Relaxed point defects in Mg2Zr5O12 (P-1)

Each is one defect in a periodic cell, named by the atoms that it adds and removes. Nearby atoms may have rearranged, and its site needn't be the most stable one. Unless it was free, the lattice is the bulk crystal's, which may come from another functional.

O in place of one Mg atom (Mg11O73Zr30, charge +2), loosely relaxed in r2SCAN:
114
Lattice="-7.0228 6.0983 -0.0098 2.0419 2.3802 -12.0148 -11.1896 -6.0944 0.0055" pbc="T T T"
O -7.859 -0.728 -11.582
O -2.626 4.829 -11.562
O -8.67 4.92 -11.555
O -9.71 -2.619 -11.496
O -10.775 3.338 -11.482
O -4.81 3.314 -11.455
Mg -12.536 4.242 -11.473
Mg -0.517 4.178 -11.466
Mg -6.597 4.297 -11.451
O -7.023 1.266 -11.018
Zr -4.649 1.258 -11.013
O -0.611 1.629 -10.957
Zr -5.639 7.381 -10.987
Zr -10.886 1.27 -10.894
O -12.9 1.493 -10.928
O -5.246 5.566 -10.065
O -4.265 -0.562 -10.042
O -10.356 -0.527 -10.007
Zr -9.574 4.294 -9.871
Zr -3.533 4.274 -9.852
O -3.261 2.208 -9.759
Zr -8.701 -1.798 -9.713
O -15.498 2.246 -9.657
O -9.363 2.21 -9.741
O -6.445 -2.187 -9.557
O -7.26 3.793 -9.438
O -1.203 3.858 -9.396
Zr -13.592 1.839 -9.044
Zr -1.373 1.836 -9.038
Zr -7.586 1.857 -8.862
O -5.589 1.31 -8.74
O -13.834 -0.23 -8.612
O -11.623 1.342 -8.581
O -8.712 5.847 -8.635
O -7.81 -0.23 -8.515
O 0.528 1.276 -8.492
Zr -5.41 -0.76 -8.233
Zr -11.509 -0.734 -8.18
Zr -6.334 5.328 -8.185
O -9.725 -2.021 -7.967
O -10.686 4.113 -7.969
O -4.583 4.116 -7.96
O -14.415 1.844 -7.079
O -2.307 1.918 -7.125
O -8.43 1.985 -7.073
Mg -4.412 2.238 -7.142
Mg -10.515 2.257 -7.076
Mg -9.521 -3.891 -7.033
Zr -2.462 -0.517 -6.652
O -6.502 -1.521 -6.626
O -12.585 -1.445 -6.58
Zr -14.58 -0.507 -6.605
O -4.39 0.183 -6.606
O -7.486 4.656 -6.604
Zr -8.519 -0.593 -6.54
O -10.412 0.125 -6.519
O -5.299 6.22 -6.488
O -5.763 2.239 -5.566
O -10.882 -3.887 -5.483
O -8.714 -2.376 -5.504
O -11.801 2.19 -5.505
O -3.593 3.827 -5.463
Zr -13.699 2.868 -5.395
Zr -1.594 2.887 -5.422
Zr -7.644 2.95 -5.37
O -9.68 3.868 -5.446
Mg -5.688 0.142 -4.965
O -1.751 0.484 -4.964
Mg -11.742 0.136 -4.914
O -13.855 0.435 -4.865
O -7.781 0.467 -4.95
Mg -6.643 6.246 -4.917
O -11.597 -1.733 -4.085
O -5.508 -1.742 -4.104
O -6.465 4.346 -4.109
Zr -4.697 3.135 -3.863
Zr -9.856 -2.938 -3.811
Zr -10.781 3.146 -3.833
O -4.571 1.06 -3.505
O -2.383 2.621 -3.461
O -7.383 -3.512 -3.417
O -16.669 1.061 -3.432
O -10.644 1.07 -3.405
O -8.404 2.623 -3.442
Zr -2.631 0.519 -3.026
O -8.775 -1.461 -2.863
Zr -8.665 0.537 -2.944
Zr -14.724 0.569 -2.923
O -14.98 -1.454 -2.593
O -9.852 4.626 -2.614
O -0.703 0.095 -2.361
O -6.781 0.142 -2.25
Zr -12.69 -1.991 -2.192
Zr -6.612 -1.925 -2.192
Zr -7.508 4.142 -2.182
O -11.057 -3.25 -2.059
O -12.858 0.076 -2.135
O -11.889 2.924 -1.994
O -5.803 2.905 -1.999
Zr -10.507 -5.006 -1.191
O -9.35 0.918 -1.057
O -3.273 0.933 -1.138
Zr -5.316 1.104 -1.083
Zr -11.348 1.172 -1.096
O -15.521 1.035 -1.021
Mg -15.627 -1.882 -0.558
O -6.276 5.107 -0.568
Mg -3.418 -1.786 -0.546
O -11.407 -0.983 -0.51
O -5.257 -0.954 -0.5
O -8.432 3.639 -0.475
O -13.548 -2.473 -0.426
O -7.326 -2.502 -0.423
O -9.671 -1.845 -0.006

O in place of one Mg atom (Mg11O73Zr30, charge -2), loosely relaxed in r2SCAN:
114
Lattice="-7.0228 6.0983 -0.0098 2.0419 2.3802 -12.0148 -11.1896 -6.0944 0.0055" pbc="T T T"
O -2.626 4.844 -11.632
O -9.912 -2.72 -11.492
O -7.726 -1.28 -11.503
O -4.755 3.325 -11.535
O -10.838 3.384 -11.46
Mg -0.594 4.137 -11.514
O -8.698 4.89 -11.539
Mg -5.689 -1.885 -11.404
Mg -6.589 4.248 -11.445
Zr -4.729 1.265 -10.965
O -0.756 1.618 -10.973
Zr -10.832 1.288 -10.909
O -12.849 1.459 -10.901
O -6.771 1.481 -10.926
Zr -5.76 7.338 -10.91
O -5.203 5.462 -10.132
O -4.318 -0.538 -10.018
O -10.298 -0.448 -9.946
O -15.418 2.196 -9.856
Zr -3.505 4.259 -9.899
Zr -8.722 -1.835 -9.81
O -3.274 2.198 -9.75
Zr -9.613 4.328 -9.833
O -9.377 2.277 -9.702
O -1.296 3.899 -9.494
O -6.308 -2.248 -9.373
O -7.286 3.866 -9.421
Zr -7.486 1.836 -9.05
Zr -13.618 1.874 -9.018
Zr -1.345 1.861 -9.002
O -6.513 7.151 -8.813
O -13.833 -0.238 -8.622
O -7.703 -0.209 -8.599
O -11.626 1.366 -8.583
O -8.867 5.909 -8.599
O -5.529 1.35 -8.527
O -10.356 -2.415 -8.32
Zr -11.655 -0.69 -8.247
Zr -5.411 -0.73 -8.185
Zr -6.265 5.263 -8.175
O -4.512 4.105 -7.975
O -10.689 4.104 -7.927
O -9.016 -2.251 -7.728
O -8.399 1.844 -7.079
O -2.241 2.015 -7.085
Mg -10.502 2.231 -7.11
Mg -4.351 2.26 -7.086
O -14.181 1.753 -7.014
O -7.532 4.521 -6.691
O -6.495 -1.445 -6.557
Zr -2.447 -0.592 -6.624
Zr -14.619 -0.411 -6.587
Zr -8.452 -0.439 -6.589
O -10.408 0.036 -6.624
O -12.609 -1.327 -6.516
O -4.333 0.163 -6.502
O -5.362 6.063 -6.428
O -5.737 2.255 -5.552
O -11.819 2.192 -5.499
O -9.672 3.763 -5.46
Zr -13.757 2.91 -5.39
Zr -7.658 2.865 -5.383
Zr -1.536 2.997 -5.387
O -3.587 3.85 -5.414
O -10.923 -3.898 -5.28
O -8.604 -2.053 -5.184
Mg -11.768 0.117 -4.973
Mg -5.661 0.135 -4.916
O -1.732 0.367 -4.945
O -7.738 0.569 -4.902
Mg -6.628 6.29 -4.871
O -13.884 0.427 -4.827
O -5.496 -1.762 -4.073
O -6.503 4.348 -4.104
O -11.56 -1.692 -4.038
Zr -4.717 3.163 -3.861
Zr -9.812 -2.969 -3.816
Zr -10.772 3.09 -3.832
O -10.607 1.015 -3.517
O -4.543 1.095 -3.514
O -7.433 -3.509 -3.371
O -16.672 1.04 -3.369
O -8.439 2.614 -3.402
O -2.275 2.615 -3.423
Zr -8.687 0.511 -2.952
Zr -2.592 0.539 -3.028
Zr -14.735 0.521 -2.913
O -14.981 -1.504 -2.569
O -9.87 4.629 -2.64
O -8.892 -1.474 -2.489
O -6.767 0.099 -2.337
O -0.723 0.135 -2.296
Zr -6.573 -1.952 -2.156
O -12.849 0.105 -2.208
Zr -7.537 4.175 -2.158
Zr -12.599 -1.949 -2.118
O -11.886 2.858 -1.997
O -5.881 2.867 -2.034
O -10.905 -3.192 -1.934
O -3.332 0.875 -1.153
O -9.373 0.954 -1.09
Zr -5.349 1.088 -1.117
Zr -10.454 -5.032 -1.022
O -15.442 0.838 -1.017
Zr -11.415 1.095 -1.011
Mg -3.473 -1.819 -0.553
O -5.33 -1.021 -0.557
O -6.296 5.064 -0.563
Mg -9.549 -1.909 -0.516
Mg -15.61 -1.829 -0.528
O -11.372 -0.996 -0.478
O -8.492 3.64 -0.462
O -13.527 -2.508 -0.422
O -7.466 -2.521 -0.438

O in place of one Mg atom (Mg11O73Zr30, charge -4), loosely relaxed in r2SCAN:
114
Lattice="-7.0228 6.0983 -0.0098 2.0419 2.3802 -12.0148 -11.1896 -6.0944 0.0055" pbc="T T T"
O -7.752 -1.23 -11.572
O -2.648 4.827 -11.636
O -9.901 -2.755 -11.523
O -4.792 3.33 -11.545
O -10.857 3.371 -11.479
Mg -6.643 4.116 -11.505
Mg -0.586 4.128 -11.52
Mg -12.72 4.176 -11.474
O -8.631 4.752 -11.539
Zr -10.855 1.277 -10.962
O -12.89 1.525 -11.035
O -0.771 1.519 -11.027
Zr -5.761 7.332 -10.954
Zr -4.784 1.252 -10.928
O -6.8 1.517 -10.924
O -10.287 -0.535 -10.093
O -5.152 5.528 -10.104
O -4.345 -0.568 -9.994
Zr -9.666 4.285 -9.868
Zr -3.508 4.269 -9.909
Zr -8.637 -1.813 -9.832
O -15.459 2.226 -9.796
O -9.369 2.247 -9.756
O -3.295 2.209 -9.79
O -1.173 3.814 -9.49
O -6.376 -2.266 -9.417
O -7.207 3.853 -9.365
Zr -13.595 1.785 -9.118
Zr -1.401 1.806 -9.07
Zr -7.518 1.832 -8.995
O -11.59 1.314 -8.789
O -6.532 7.236 -8.802
O -13.822 -0.282 -8.723
O -8.886 5.862 -8.663
O -5.537 1.321 -8.591
O -7.712 -0.236 -8.506
Zr -11.386 -0.756 -8.265
Zr -5.501 -0.762 -8.166
Zr -6.229 5.32 -8.172
O -9.694 -1.952 -7.981
O -4.508 4.089 -7.989
O -10.723 4.092 -7.917
O -2.343 1.937 -7.162
Mg -10.466 2.202 -7.238
Mg -4.412 2.235 -7.158
O -8.394 2.273 -7.178
O -13.932 1.671 -7.101
O -10.314 0.247 -6.826
Zr -2.484 -0.527 -6.654
Zr -14.488 -0.434 -6.661
O -12.511 -1.435 -6.63
O -7.473 4.825 -6.575
O -6.514 -1.575 -6.541
O -4.415 0.166 -6.534
O -5.209 6.142 -6.5
Zr -8.618 -0.927 -6.432
O -5.714 2.373 -5.599
O -11.589 2.157 -5.5
O -11.009 -3.88 -5.361
O -8.502 -2.751 -5.423
Zr -13.578 2.718 -5.354
Zr -7.661 2.933 -5.421
Zr -1.673 2.88 -5.398
O -3.566 3.909 -5.414
O -9.611 3.973 -5.348
O -7.662 0.568 -5.103
Mg -11.562 0.059 -4.987
Mg -5.701 0.081 -4.953
O -1.854 0.558 -4.976
Mg -6.592 6.299 -5.001
O -13.776 0.45 -4.89
O -9.73 -0.807 -4.653
O -11.891 -1.774 -4.055
O -5.422 -1.779 -4.076
O -6.519 4.383 -4.084
Zr -9.995 -2.802 -3.936
Zr -4.72 3.144 -3.872
Zr -10.72 3.111 -3.791
O -4.605 1.054 -3.553
O -16.649 1.121 -3.473
O -8.466 2.523 -3.473
O -2.47 2.588 -3.394
O -10.751 1.085 -3.287
O -14.081 2.479 -3.307
Zr -8.752 0.343 -3.191
Zr -2.649 0.524 -3.032
Zr -14.764 0.556 -2.993
O -15.025 -1.48 -2.585
O -9.783 4.611 -2.587
O -8.758 -1.682 -2.487
O -6.816 0.068 -2.411
O -0.744 0.146 -2.347
Zr -7.566 4.167 -2.188
Zr -12.732 -1.954 -2.132
Zr -6.543 -1.976 -2.127
O -12.933 0.081 -2.144
O -5.879 2.866 -2.051
O -11.022 -3.201 -2.041
O -11.752 2.974 -1.875
O -9.355 0.733 -1.174
O -3.387 0.883 -1.168
Zr -10.485 -4.984 -1.11
O -15.495 0.896 -1.1
Zr -11.363 1.047 -1.122
Zr -5.42 1.062 -1.135
Mg -15.665 -1.868 -0.591
Mg -10.534 4.17 -0.579
O -6.328 5.075 -0.605
Mg -9.52 -1.83 -0.545
O -11.405 -1.048 -0.513
O -5.35 -0.991 -0.533
O -8.459 3.552 -0.47
O -13.606 -2.543 -0.426
O -7.429 -2.523 -0.38

O in place of one Mg atom (Mg11O73Zr30, charge +1, atomic moments summing to 0.9 μB), loosely relaxed in r2SCAN:
114
Lattice="-7.0228 6.0983 -0.0098 2.0419 2.3802 -12.0148 -11.1896 -6.0944 0.0055" pbc="T T T"
O -7.565 0.452 -11.939
O -2.642 4.834 -11.561
O -9.742 -2.626 -11.497
O -7.719 -0.869 -11.533
O -4.814 3.308 -11.461
O -10.812 3.377 -11.462
Mg -12.596 4.236 -11.476
Mg -0.528 4.191 -11.468
Mg -6.609 4.286 -11.457
O -8.677 4.909 -11.545
Zr -4.629 1.235 -11.029
Zr -10.852 1.271 -10.959
O -0.632 1.596 -10.958
Zr -5.654 7.382 -10.991
O -6.892 1.146 -10.922
O -12.883 1.503 -10.942
O -5.258 5.564 -10.071
O -10.353 -0.517 -10.014
O -4.258 -0.532 -10
Zr -9.588 4.287 -9.867
Zr -3.55 4.27 -9.859
O -9.351 2.208 -9.768
O -3.271 2.21 -9.754
Zr -8.699 -1.801 -9.724
O -15.487 2.249 -9.688
O -6.414 -2.203 -9.498
O -7.257 3.791 -9.436
O -1.199 3.855 -9.407
Zr -13.573 1.838 -9.058
Zr -1.382 1.838 -9.041
Zr -7.573 1.848 -8.878
O -13.842 -0.234 -8.628
O -5.59 1.319 -8.64
O -8.698 5.845 -8.625
O -7.811 -0.24 -8.509
O -11.628 1.338 -8.548
O 0.531 1.289 -8.51
Zr -5.41 -0.752 -8.209
Zr -11.5 -0.731 -8.188
Zr -6.35 5.333 -8.192
O -9.73 -2.019 -7.969
O -10.674 4.112 -7.954
O -4.592 4.122 -7.961
O -14.427 1.862 -7.102
O -2.314 1.923 -7.124
O -8.427 1.978 -7.076
Mg -4.419 2.239 -7.131
Mg -10.511 2.252 -7.069
Mg -9.527 -3.88 -7.039
O -6.501 -1.504 -6.6
O -12.596 -1.437 -6.591
Zr -14.59 -0.5 -6.628
Zr -2.456 -0.527 -6.645
O -4.373 0.17 -6.566
O -7.477 4.648 -6.599
Zr -8.52 -0.588 -6.535
O -10.415 0.12 -6.508
O -5.31 6.234 -6.5
O -10.897 -3.87 -5.503
O -8.72 -2.375 -5.507
O -11.805 2.196 -5.506
O -5.754 2.238 -5.546
O -3.602 3.843 -5.466
Zr -13.707 2.862 -5.403
Zr -7.641 2.937 -5.365
Zr -1.604 2.903 -5.422
O -9.666 3.854 -5.444
Mg -5.687 0.14 -4.95
O -1.744 0.48 -4.96
Mg -11.757 0.149 -4.906
O -13.878 0.462 -4.912
O -7.781 0.475 -4.945
Mg -6.65 6.254 -4.93
O -11.611 -1.724 -4.09
O -5.495 -1.742 -4.103
O -6.465 4.358 -4.107
Zr -4.689 3.14 -3.855
Zr -9.877 -2.922 -3.815
Zr -10.775 3.143 -3.827
O -16.699 1.092 -3.453
O -4.572 1.063 -3.488
O -2.386 2.631 -3.463
O -7.379 -3.507 -3.427
O -10.624 1.073 -3.433
O -8.39 2.621 -3.43
Zr -2.623 0.54 -3.017
Zr -14.747 0.573 -2.956
O -8.773 -1.463 -2.87
Zr -8.672 0.535 -2.926
O -14.977 -1.446 -2.601
O -9.834 4.635 -2.627
O -0.704 0.116 -2.346
O -12.876 0.156 -2.262
Zr -12.685 -1.923 -2.166
Zr -6.593 -1.932 -2.206
O -6.781 0.139 -2.246
Zr -7.506 4.161 -2.186
O -11.056 -3.222 -2.045
O -11.858 2.931 -1.994
O -5.8 2.917 -1.997
Zr -10.508 -4.974 -1.178
O -3.278 0.931 -1.131
O -15.522 0.998 -1.054
Zr -11.388 1.137 -1.078
Zr -5.317 1.108 -1.086
O -9.379 0.899 -1.049
Mg -15.634 -1.874 -0.561
O -11.535 -0.953 -0.556
Mg -10.45 4.28 -0.573
O -6.285 5.113 -0.565
O -5.244 -0.945 -0.513
O -8.434 3.63 -0.483
O -13.59 -2.497 -0.449
O -7.246 -2.546 -0.44

O in place of one Mg atom (Mg11O73Zr30, charge -1, atomic moments summing to 0.9 μB), loosely relaxed in r2SCAN:
114
Lattice="-7.0228 6.0983 -0.0098 2.0419 2.3802 -12.0148 -11.1896 -6.0944 0.0055" pbc="T T T"
O -7.698 -1.252 -11.573
O -2.617 4.835 -11.604
O -9.877 -2.697 -11.517
O -10.832 3.35 -11.458
O -4.765 3.335 -11.525
Mg -0.591 4.117 -11.498
O -8.708 4.885 -11.537
Mg -12.671 4.221 -11.449
Mg -6.598 4.255 -11.437
Zr -4.746 1.263 -10.974
O -0.759 1.638 -10.993
Zr -10.819 1.253 -10.904
O -12.833 1.436 -10.887
O -6.785 1.461 -10.917
Zr -5.763 7.362 -10.918
O -5.214 5.495 -10.114
O -4.318 -0.546 -10.034
Zr -8.623 -1.806 -9.936
O -10.307 -0.523 -9.883
Zr -3.525 4.268 -9.888
O -15.425 2.236 -9.849
Zr -9.619 4.305 -9.835
O -3.313 2.204 -9.749
O -9.386 2.25 -9.687
O -6.341 -2.228 -9.421
O -7.292 3.854 -9.418
O -1.282 3.875 -9.434
Zr -7.489 1.834 -9.04
Zr -1.41 1.824 -9.029
Zr -13.624 1.885 -9.02
O -6.533 7.21 -8.796
O -13.834 -0.225 -8.616
O -7.776 -0.232 -8.59
O -11.644 1.365 -8.557
O -8.854 5.885 -8.602
O -5.545 1.319 -8.52
O -10.23 -2.452 -8.209
Zr -11.696 -0.663 -8.226
Zr -5.4 -0.745 -8.182
Zr -6.283 5.293 -8.174
O -4.532 4.115 -7.972
O -10.7 4.098 -7.935
O -9.003 -2.267 -7.72
O -8.388 1.848 -7.059
O -2.255 1.995 -7.09
Mg -10.496 2.236 -7.094
Mg -4.365 2.259 -7.091
O -14.225 1.79 -7.029
O -7.53 4.54 -6.679
O -6.51 -1.437 -6.572
Zr -2.451 -0.589 -6.616
Zr -14.635 -0.419 -6.585
O -10.403 0.021 -6.627
O -12.609 -1.344 -6.521
Zr -8.435 -0.387 -6.533
O -4.336 0.156 -6.506
O -5.369 6.083 -6.437
O -11.82 2.185 -5.5
O -5.726 2.264 -5.549
O -9.673 3.764 -5.464
Zr -13.747 2.913 -5.394
Zr -7.638 2.892 -5.372
Zr -1.551 2.974 -5.387
O -3.587 3.867 -5.408
O -10.917 -3.894 -5.293
O -8.617 -2.048 -5.206
Mg -11.767 0.112 -4.964
Mg -5.645 0.141 -4.916
O -1.733 0.383 -4.947
O -7.711 0.581 -4.883
Mg -6.634 6.287 -4.871
O -13.884 0.444 -4.845
O -5.495 -1.762 -4.082
O -6.493 4.35 -4.097
O -11.575 -1.705 -4.046
Zr -4.703 3.155 -3.853
Zr -9.818 -2.96 -3.826
Zr -10.77 3.09 -3.833
O -10.599 1.016 -3.516
O -4.545 1.088 -3.509
O -7.439 -3.505 -3.386
O -16.672 1.035 -3.365
O -8.436 2.624 -3.399
O -2.292 2.607 -3.426
Zr -2.604 0.529 -3.025
Zr -14.722 0.521 -2.925
Zr -8.68 0.526 -2.933
O -14.962 -1.506 -2.561
O -9.879 4.625 -2.631
O -8.89 -1.459 -2.513
O -6.765 0.103 -2.32
O -0.721 0.118 -2.313
Zr -6.565 -1.949 -2.168
O -12.839 0.1 -2.224
Zr -7.531 4.16 -2.154
Zr -12.609 -1.959 -2.122
O -10.912 -3.192 -1.955
O -11.89 2.852 -1.999
O -5.867 2.869 -2.023
O -3.328 0.888 -1.154
Zr -10.436 -5.044 -1.101
O -9.375 0.937 -1.073
Zr -5.346 1.091 -1.105
O -15.429 0.83 -1.026
Zr -11.417 1.087 -1.016
Mg -9.537 -1.872 -0.556
Mg -3.478 -1.826 -0.558
O -5.333 -1.018 -0.552
O -6.293 5.071 -0.562
O -7.466 -2.512 -0.455
Mg -15.604 -1.839 -0.523
O -11.377 -1.005 -0.474
O -8.489 3.645 -0.451
O -13.51 -2.526 -0.406

O in place of one Mg atom (Mg11O73Zr30, charge -3, atomic moments summing to 0.9 μB), loosely relaxed in r2SCAN:
114
Lattice="-7.0228 6.0983 -0.0098 2.0419 2.3802 -12.0148 -11.1896 -6.0944 0.0055" pbc="T T T"
O -7.751 -1.227 -11.566
O -2.638 4.828 -11.627
O -9.895 -2.755 -11.508
O -4.788 3.334 -11.549
O -10.854 3.366 -11.494
Mg -6.641 4.121 -11.506
Mg -0.583 4.127 -11.514
Mg -12.714 4.19 -11.473
O -8.634 4.755 -11.545
Zr -10.845 1.268 -10.956
O -12.874 1.51 -11.006
O -0.77 1.53 -11.03
Zr -4.79 1.263 -10.938
O -6.808 1.528 -10.935
Zr -5.762 7.328 -10.944
O -10.295 -0.542 -10.084
O -5.152 5.525 -10.1
O -4.359 -0.576 -10.031
Zr -9.67 4.286 -9.876
Zr -3.509 4.273 -9.906
Zr -8.639 -1.822 -9.834
O -15.453 2.22 -9.784
O -9.375 2.246 -9.755
O -3.299 2.212 -9.796
O -1.172 3.813 -9.473
O -6.375 -2.27 -9.415
O -7.214 3.857 -9.363
Zr -13.592 1.788 -9.101
Zr -1.408 1.795 -9.079
Zr -7.516 1.842 -9.003
O -6.536 7.233 -8.804
O -13.814 -0.284 -8.708
O -11.576 1.29 -8.73
O -8.898 5.863 -8.668
O -5.534 1.318 -8.613
O -7.713 -0.233 -8.506
Zr -11.413 -0.781 -8.26
Zr -5.491 -0.763 -8.181
Zr -6.228 5.319 -8.174
O -9.694 -1.931 -7.969
O -4.506 4.091 -7.984
O -10.727 4.095 -7.929
O -2.349 1.934 -7.163
Mg -10.463 2.217 -7.207
O -8.397 2.245 -7.175
Mg -4.417 2.232 -7.167
O -13.972 1.682 -7.089
Zr -2.489 -0.523 -6.66
Zr -14.509 -0.437 -6.659
O -10.337 0.234 -6.727
O -6.504 -1.583 -6.552
O -12.519 -1.433 -6.615
O -7.48 4.816 -6.581
Zr -8.568 -0.915 -6.482
O -4.42 0.165 -6.543
O -5.223 6.14 -6.496
O -5.714 2.372 -5.601
O -11.61 2.167 -5.498
O -11.014 -3.895 -5.374
O -8.517 -2.711 -5.426
Zr -13.579 2.719 -5.351
Zr -7.653 2.944 -5.434
Zr -1.683 2.87 -5.407
O -3.563 3.911 -5.409
O -9.622 3.961 -5.368
O -7.654 0.557 -5.096
Mg -11.645 0.07 -4.97
Mg -5.688 0.09 -4.953
O -1.862 0.552 -4.978
Mg -6.603 6.281 -5.007
O -13.778 0.451 -4.884
O -9.676 -0.836 -4.668
O -11.853 -1.776 -4.06
O -5.424 -1.775 -4.08
O -6.515 4.383 -4.084
Zr -10.019 -2.88 -3.929
Zr -4.722 3.146 -3.869
Zr -10.71 3.117 -3.8
O -16.654 1.114 -3.484
O -4.598 1.061 -3.55
O -8.456 2.539 -3.48
O -2.45 2.595 -3.398
O -10.727 1.068 -3.332
O -14.119 2.493 -3.317
Zr -8.722 0.39 -3.171
Zr -2.643 0.529 -3.027
Zr -14.761 0.554 -2.98
O -15.016 -1.48 -2.58
O -9.783 4.615 -2.593
O -8.767 -1.651 -2.533
O -6.806 0.079 -2.402
O -0.737 0.148 -2.34
O -12.917 0.085 -2.171
Zr -7.558 4.171 -2.181
Zr -12.731 -1.955 -2.129
Zr -6.527 -1.966 -2.142
O -11.009 -3.205 -2.031
O -5.874 2.87 -2.045
O -11.754 2.955 -1.898
O -9.354 0.754 -1.181
O -3.377 0.888 -1.165
Zr -10.488 -4.995 -1.086
O -15.495 0.889 -1.092
Zr -11.366 1.045 -1.116
Zr -5.407 1.068 -1.128
Mg -15.658 -1.865 -0.578
Mg -9.53 -1.832 -0.551
Mg -10.527 4.17 -0.581
O -6.323 5.075 -0.592
O -11.406 -1.046 -0.516
O -5.347 -1.003 -0.541
O -8.458 3.558 -0.468
O -13.596 -2.542 -0.427
O -7.46 -2.507 -0.416

O in place of one Zr atom (Mg12O73Zr29, charge +2, atomic moments summing to 1.6 μB), loosely relaxed in r2SCAN:
114
Lattice="-7.0228 6.0983 -0.0098 2.0419 2.3802 -12.0148 -11.1896 -6.0944 0.0055" pbc="T T T"
O -8.612 4.832 -11.574
O -2.635 4.874 -11.575
O -7.711 -0.997 -11.499
O -10.792 3.381 -11.524
O -4.774 3.367 -11.486
Mg -0.601 4.223 -11.459
Mg -5.627 -1.845 -11.429
Mg -6.609 4.202 -11.442
O -10 -2.709 -11.196
Zr -10.778 1.268 -10.991
Zr -4.746 1.281 -10.923
O -12.798 1.49 -10.905
O -6.789 1.48 -10.914
O -0.777 1.461 -10.935
Zr -5.758 7.441 -10.85
O -4.273 -0.546 -10.052
O -10.345 -0.45 -9.974
O -5.249 5.552 -10.022
Zr -9.581 4.308 -9.87
Zr -8.707 -1.847 -9.831
Zr -3.544 4.328 -9.841
O -15.432 2.199 -9.652
O -9.383 2.25 -9.74
O -3.335 2.269 -9.706
O -6.332 -2.225 -9.45
O -7.278 3.835 -9.38
O -1.222 3.867 -9.386
Zr -7.503 1.82 -9.032
Zr -13.521 1.855 -9.022
Zr -1.444 1.853 -9.045
O -13.828 -0.226 -8.595
O -7.746 -0.236 -8.565
O -5.537 1.299 -8.574
O 0.519 1.32 -8.606
O -8.718 5.865 -8.596
O -11.617 1.327 -8.451
Zr -5.386 -0.757 -8.195
Zr -11.466 -0.736 -8.174
Zr -6.346 5.345 -8.212
O -9.681 -1.969 -7.946
O -10.643 4.138 -7.936
O -4.575 4.14 -7.921
Mg -9.5 -3.86 -7.154
O -14.387 1.904 -7.061
O -8.389 1.917 -7.075
O -2.337 1.904 -7.084
Mg -4.425 2.247 -7.124
Mg -10.47 2.257 -7.079
O -6.47 -1.453 -6.551
Zr -14.582 -0.487 -6.64
Zr -8.5 -0.508 -6.632
Zr -2.457 -0.497 -6.632
O -5.293 6.297 -6.576
O -12.576 -1.416 -6.53
O -10.399 0.114 -6.458
O -4.356 0.173 -6.511
O -7.452 4.695 -6.549
O -10.901 -3.781 -5.64
O -8.664 -2.291 -5.465
O -11.757 2.219 -5.476
O -5.757 2.286 -5.532
Zr -13.66 2.896 -5.388
Zr -7.665 2.927 -5.423
Zr -1.612 2.906 -5.425
O -9.645 3.869 -5.43
O -3.602 3.888 -5.429
Mg -6.648 6.249 -5.062
Mg -5.709 0.086 -4.98
Mg -11.747 0.111 -4.915
O -7.773 0.44 -4.921
O -13.833 0.467 -4.897
O -1.703 0.5 -4.901
O -5.433 -1.749 -4.059
O -6.48 4.431 -4.054
Zr -9.795 -2.94 -3.965
O -11.594 -1.805 -3.956
Zr -4.725 3.153 -3.869
Zr -10.722 3.121 -3.834
O -16.635 1.139 -3.745
O -4.595 1.042 -3.549
O -7.395 -3.45 -3.393
O -10.648 1.045 -3.413
O -8.411 2.591 -3.434
O -2.433 2.644 -3.445
Zr -14.823 0.593 -3.068
Zr -8.673 0.49 -2.99
Zr -2.737 0.596 -3.047
O -9.034 -1.514 -2.62
O -14.992 -1.442 -2.585
O -9.652 4.683 -2.596
O -6.796 0.078 -2.278
O -0.6 0.406 -2.307
Zr -12.836 -1.846 -2.195
O -12.96 0.203 -2.246
Zr -7.512 4.152 -2.221
Zr -6.479 -1.945 -2.128
O -5.878 2.845 -2.062
O -11.086 -3.579 -1.952
O -11.748 2.976 -1.947
O -11.064 -4.833 -1.495
O -9.349 0.803 -1.075
O -3.325 0.909 -1.135
Zr -11.383 1.084 -1.099
O -15.365 0.793 -1.001
Zr -5.38 1.101 -1.031
O -11.419 -1.055 -0.664
Mg -9.488 -1.686 -0.603
Mg -10.519 4.239 -0.554
O -13.573 -2.5 -0.466
O -7.482 -2.462 -0.469
Mg -15.622 -1.796 -0.499
O -5.319 -0.982 -0.502
O -6.399 4.915 -0.485
O -8.334 3.604 -0.434
